Relaxed structures from a DFT study of rutile TiO2 with 1 Hf for Ti in 8 formula units; (110) film clamped to the lattice of IrO2

They can include metastable forms, forms that only their symmetry keeps from distorting, and reference structures, such as a clean host or a free molecule. Many lattices were held, and may come from another functional. Learned potentials proposed many of the starting structures, and made any amorphous part.

A crystal, started in the rutile structure (HfTi7O16), relaxed in PBEsol while clamped as a (110) film:
{"group": "Imm2", "cell": {"a": 6.362, "b": 6.409, "c": 12.618}, "sites": [["Hf", "2b", 0, 0.5, 0.3806], ["O", "4c", 0.1858, 0, 0.8721], ["O", "4c", 0.1967, 0, 0.1201], ["O", "4c", 0.1967, 0, 0.3692], ["O", "4c", 0.1976, 0, 0.6232], ["O", "4d", 0, 0.2972, 0.504], ["O", "4d", 0, 0.3005, 0.2404], ["O", "4d", 0, 0.3031, 0.7467], ["O", "4d", 0, 0.3048, 0.9956], ["Ti", "2a", 0, 0, 0.0112], ["Ti", "2a", 0, 0, 0.2593], ["Ti", "2a", 0, 0, 0.5143], ["Ti", "2a", 0, 0, 0.7592], ["Ti", "2b", 0, 0.5, 0.1287], ["Ti", "2b", 0, 0.5, 0.6361], ["Ti", "2b", 0, 0.5, 0.884]]}

A crystal, started in the rutile structure (HfTi7O16), relaxed in r2SCAN+rVV10 while clamped as a (110) film:
{"group": "Imm2", "cell": {"a": 6.356, "b": 6.392, "c": 12.642}, "sites": [["Hf", "2b", 0, 0.5, 0.3787], ["O", "4c", 0.1857, 0, 0.8729], ["O", "4c", 0.1959, 0, 0.3707], ["O", "4c", 0.1963, 0, 0.121], ["O", "4c", 0.197, 0, 0.6238], ["O", "4d", 0, 0.2984, 0.5047], ["O", "4d", 0, 0.3005, 0.2409], ["O", "4d", 0, 0.304, 0.7478], ["O", "4d", 0, 0.3052, 0.9963], ["Ti", "2a", 0, 0, 0.0102], ["Ti", "2a", 0, 0, 0.2582], ["Ti", "2a", 0, 0, 0.513], ["Ti", "2a", 0, 0, 0.7585], ["Ti", "2b", 0, 0.5, 0.1261], ["Ti", "2b", 0, 0.5, 0.6338], ["Ti", "2b", 0, 0.5, 0.8811]]}

A crystal, started in the rutile structure (HfTi7O16), relaxed in LDA while clamped as a (110) film:
{"group": "Cm", "cell": {"a": 14.05, "b": 6.34, "c": 6.301, "beta": 116.64}, "sites": [["Hf", "2a", 0.1216, 0, 0.6219], ["O", "2a", 0.127, 0, 0.312], ["O", "2a", 0.1279, 0, 0.9429], ["O", "2a", 0.1286, 0.5, 0.4338], ["O", "2a", 0.131, 0.5, 0.8278], ["O", "2a", 0.3758, 0, 0.1776], ["O", "2a", 0.3773, 0, 0.5727], ["O", "2a", 0.3789, 0.5, 0.0755], ["O", "2a", 0.3799, 0.5, 0.6838], ["O", "4b", 0.0043, 0.3051, 0.0043], ["O", "4b", 0.2525, 0.3039, 0.2542], ["O", "4b", 0.26, 0.1997, 0.7582], ["O", "4b", 0.4955, 0.2985, 0.4951], ["Ti", "2a", 0.1192, 0.5, 0.1179], ["Ti", "2a", 0.2425, 0, 0.243], ["Ti", "2a", 0.2426, 0.5, 0.7426], ["Ti", "2a", 0.3662, 0.5, 0.3673], ["Ti", "2a", 0.3745, 0, 0.8697], ["Ti", "2a", 0.4879, 0, 0.4801], ["Ti", "2a", 0.4905, 0.5, 0.9921]]}
